Relaxed crystal structures

K5NaO2Br2 (Amm2), relaxed in r2SCAN+rVV10:
{"group": "Amm2", "cell": {"a": 5.206, "b": 9.544, "c": 10.375}, "sites": [["K", "2a", 0, 0, 0], ["K", "4d", 0, 0.2341, 0.2624], ["K", "4e", 0.5, 0.2332, 0.5085], ["Na", "2a", 0, 0, 0.5356], ["O", "4d", 0, 0.2287, 0.5129], ["Br", "2b", 0.5, 0, 0.2362], ["Br", "2b", 0.5, 0, 0.7726]]}

KNaS2 (P63/mmc), relaxed in r2SCAN:
{"group": "P6_3/mmc", "cell": {"a": 4.615, "c": 11.576}, "sites": [["K", "2a", 0, 0, 0], ["Na", "2c", "1/3", "2/3", 0.25], ["S", "4f", "1/3", "2/3", 0.6575]]}

KNaSe2 (P63/mmc), relaxed in r2SCAN+rVV10:
{"group": "P6_3/mmc", "cell": {"a": 4.797, "c": 11.934}, "sites": [["K", "2a", 0, 0, 0], ["Na", "2c", "1/3", "2/3", 0.25], ["Se", "4f", "1/3", "2/3", 0.6488]]}

KNaSeS (P63mc), relaxed in r2SCAN+rVV10:
{"group": "P6_3mc", "cell": {"a": 4.691, "c": 11.711}, "sites": [["K", "2a", 0, 0, 0], ["Na", "2b", "1/3", "2/3", 0.2388], ["S", "2b", "1/3", "2/3", 0.6457], ["Se", "2b", "1/3", "2/3", 0.8406]]}

K2NaSe2Br (P63/mmc), relaxed in r2SCAN+rVV10:
{"group": "P6_3/mmc", "cell": {"a": 4.75, "c": 19.451}, "sites": [["K", "4f", "1/3", "2/3", 0.0944], ["Na", "2b", 0, 0, 0.25], ["Se", "4f", "1/3", "2/3", 0.6881], ["Br", "2a", 0, 0, 0]]}

K2NaS3 (Amm2), relaxed in r2SCAN+rVV10:
{"group": "Amm2", "cell": {"a": 5.74, "b": 13.934, "c": 8.152}, "sites": [["K", "2a", 0, 0, 0.31], ["Na", "4d", 0, 0.1558, 0.8479], ["K", "2b", 0.5, 0, 0.6372], ["K", "4e", 0.5, 0.3233, 0.691], ["S", "4c", 0.3134, 0, 0.9897], ["S", "8f", 0.1853, 0.3256, 0.0143]]}

K3Na2Se4I (R-3m), relaxed in r2SCAN+rVV10:
{"group": "R-3m", "cell": {"a": 4.819, "c": 48.234}, "sites": [["K", "3a", 0, 0, 0], ["K", "6c", 0, 0, 0.1235], ["Na", "6c", 0, 0, 0.395], ["Se", "6c", 0, 0, 0.2968], ["Se", "6c", 0, 0, 0.2468], ["I", "3b", 0, 0, 0.5]]}

K3Na2Se4I (R-3m), relaxed in r2SCAN+rVV10:
{"group": "R-3m", "cell": {"a": 4.816, "c": 96.506}, "sites": [["K", "3a", 0, 0, 0], ["K", "3b", 0, 0, 0.5], ["K", "6c", 0, 0, 0.0616], ["K", "6c", 0, 0, 0.1234], ["Na", "6c", 0, 0, 0.3641], ["Na", "6c", 0, 0, 0.2408], ["Se", "6c", 0, 0, 0.315], ["Se", "6c", 0, 0, 0.29], ["Se", "6c", 0, 0, 0.4132], ["Se", "6c", 0, 0, 0.4382], ["I", "6c", 0, 0, 0.1883]]}

K3Na2Se4I (P63/mmc), relaxed in r2SCAN+rVV10:
{"group": "P6_3/mmc", "cell": {"a": 4.809, "c": 32.322}, "sites": [["K", "2c", "1/3", "2/3", 0.25], ["K", "4f", "1/3", "2/3", 0.0646], ["Na", "4e", 0, 0, 0.157], ["Se", "4f", "1/3", "2/3", 0.6199], ["Se", "4f", "1/3", "2/3", 0.6946], ["I", "2a", 0, 0, 0]]}

K3Na2Se4I (R3m), relaxed in r2SCAN+rVV10:
{"group": "R3m", "cell": {"a": 4.803, "c": 48.621}, "sites": [["K", "3a", 0, 0, 0.3763], ["K", "3a", 0, 0, 0.4996], ["K", "3a", 0, 0, 0.6231], ["Na", "3a", 0, 0, 0.1044], ["Na", "3a", 0, 0, 0.2277], ["Se", "3a", 0, 0, 0.7463], ["Se", "3a", 0, 0, 0.796], ["Se", "3a", 0, 0, 0.8699], ["Se", "3a", 0, 0, 0.9196], ["I", "3a", 0, 0, -0.0002]]}
